Relaxed structures: I41md NbAs(001) on I41md TaAs(001)

5 cells of NbAs(001) on 5 of TaAs(001), with [1-20] along [2-10]; the film is strained by −0.5% and −0.5% in the plane and +0.6% along its normal. The learned potential PET-MAD placed the film on the substrate, for up to three pairs of terminations. DFT then relaxed up to 6 Å on each side of the interface, with the rest of the substrate held and the rest of the film rigid, and the same atoms of each slab alone.

The interface (40 As, 20 Nb and 20 Ta atoms), relaxed in r2SCAN+rVV10:
80
Lattice="3.4374 6.8749 0 -6.8749 3.4374 0 0 0 34.56" pbc="T T F"
As 0.003 1.709 6.538
As -3.434 5.146 6.538
As 0.003 5.146 6.538
As -3.434 8.584 6.538
As 0.003 8.584 6.538
Ta -5.15 3.426 7.496
Ta -1.712 3.426 7.496
Ta -5.15 6.864 7.496
Ta -1.712 6.864 7.496
Ta 1.725 6.864 7.496
As -6.871 3.435 9.5
As -3.433 3.435 9.5
As 0.004 3.435 9.5
As -3.433 6.873 9.5
As 0.004 6.873 9.5
Ta -1.715 1.717 10.483
Ta -5.152 5.155 10.483
Ta -1.715 5.155 10.483
Ta 1.722 5.155 10.483
Ta -1.715 8.592 10.483
As -5.155 3.432 12.427
As -1.721 3.442 12.425
As -5.153 6.874 12.417
As -1.709 6.868 12.425
As 1.724 6.877 12.427
Ta -3.435 1.718 13.365
Ta 0.008 1.733 13.382
Ta -3.439 5.159 13.404
Ta 0.009 5.151 13.405
Ta -3.438 8.576 13.384
As -1.694 1.785 15.356
As 1.746 5.083 15.362
As -5.175 5.226 15.36
As -1.718 5.156 15.384
As -1.738 8.523 15.363
Ta -6.873 3.438 16.073
Ta -3.501 3.405 16.123
Ta 0.071 6.904 16.127
Ta -0.049 3.494 16.424
Ta -3.383 6.812 16.436
Nb -1.112 1.396 18.228
Nb -2.326 8.954 18.238
Nb -3.123 4.219 18.542
Nb 1.711 3.47 18.601
Nb -0.323 6.135 18.551
As -3.438 1.741 19.309
As -0.745 3.74 19.297
As -5.581 4.464 19.319
As 2.142 5.902 19.323
As -2.705 6.611 19.295
Nb 0.323 2.409 21.303
Nb -4.483 3.114 21.295
Nb -1.723 5.176 21.309
Nb 1.039 7.243 21.296
Nb -3.769 7.943 21.303
As -0.003 0.02 22.299
As -2.074 2.778 22.288
As 0.683 4.827 22.282
As -4.128 5.528 22.282
As -1.371 7.577 22.287
Nb -3.442 1.741 24.25
Nb -0.692 3.803 24.25
Nb -5.504 4.491 24.25
Nb 2.058 5.866 24.25
Nb -2.754 6.553 24.25
As -1.035 1.397 25.231
As 1.715 3.46 25.231
As -3.098 4.147 25.231
As -0.348 6.21 25.231
As -2.41 8.96 25.231
Nb -0.012 0.022 27.232
Nb -2.075 2.772 27.232
Nb 0.675 4.835 27.232
Nb -4.137 5.522 27.232
Nb -1.387 7.585 27.232
As 0.334 2.426 28.168
As -4.479 3.113 28.168
As -1.729 5.176 28.168
As 1.021 7.238 28.168
As -3.791 7.926 28.168

The strained slab of I41md NbAs(001) alone (20 As and 20 Nb atoms), relaxed in r2SCAN+rVV10:
40
Lattice="3.4374 6.8749 0 -6.8749 3.4374 0 0 0 23.04" pbc="T T F"
Nb -0.331 6.298 6.607
Nb -2.481 8.847 6.602
Nb -1.16 1.391 6.726
Nb -5.022 6.949 6.684
Nb -3.056 4.151 6.768
As -0.617 3.841 7.402
As -5.541 4.467 7.357
As 2.045 5.879 7.545
As -0.079 8.627 7.543
As -2.701 6.54 7.575
Nb 0.345 2.43 9.41
Nb -4.491 3.134 9.469
Nb -1.701 5.171 9.487
Nb 1.017 7.248 9.5
Nb -3.783 7.935 9.501
As -2.062 2.777 10.448
As -4.132 5.523 10.449
As -0.01 0.044 10.453
As 0.691 4.822 10.459
As -1.382 7.594 10.471
Nb -3.441 1.746 12.413
Nb -0.691 3.809 12.413
Nb -5.504 4.497 12.413
Nb 2.058 5.872 12.413
Nb -2.754 6.559 12.413
As -1.035 1.403 13.395
As 1.715 3.466 13.395
As -3.097 4.153 13.395
As -0.348 6.216 13.395
As -2.41 8.966 13.395
Nb -0.012 0.028 15.395
Nb -2.075 2.778 15.395
Nb 0.675 4.841 15.395
Nb -4.137 5.528 15.395
Nb -1.387 7.591 15.395
As 0.334 2.432 16.332
As -4.478 3.119 16.332
As -1.728 5.181 16.332
As 1.021 7.244 16.332
As -3.791 7.931 16.332
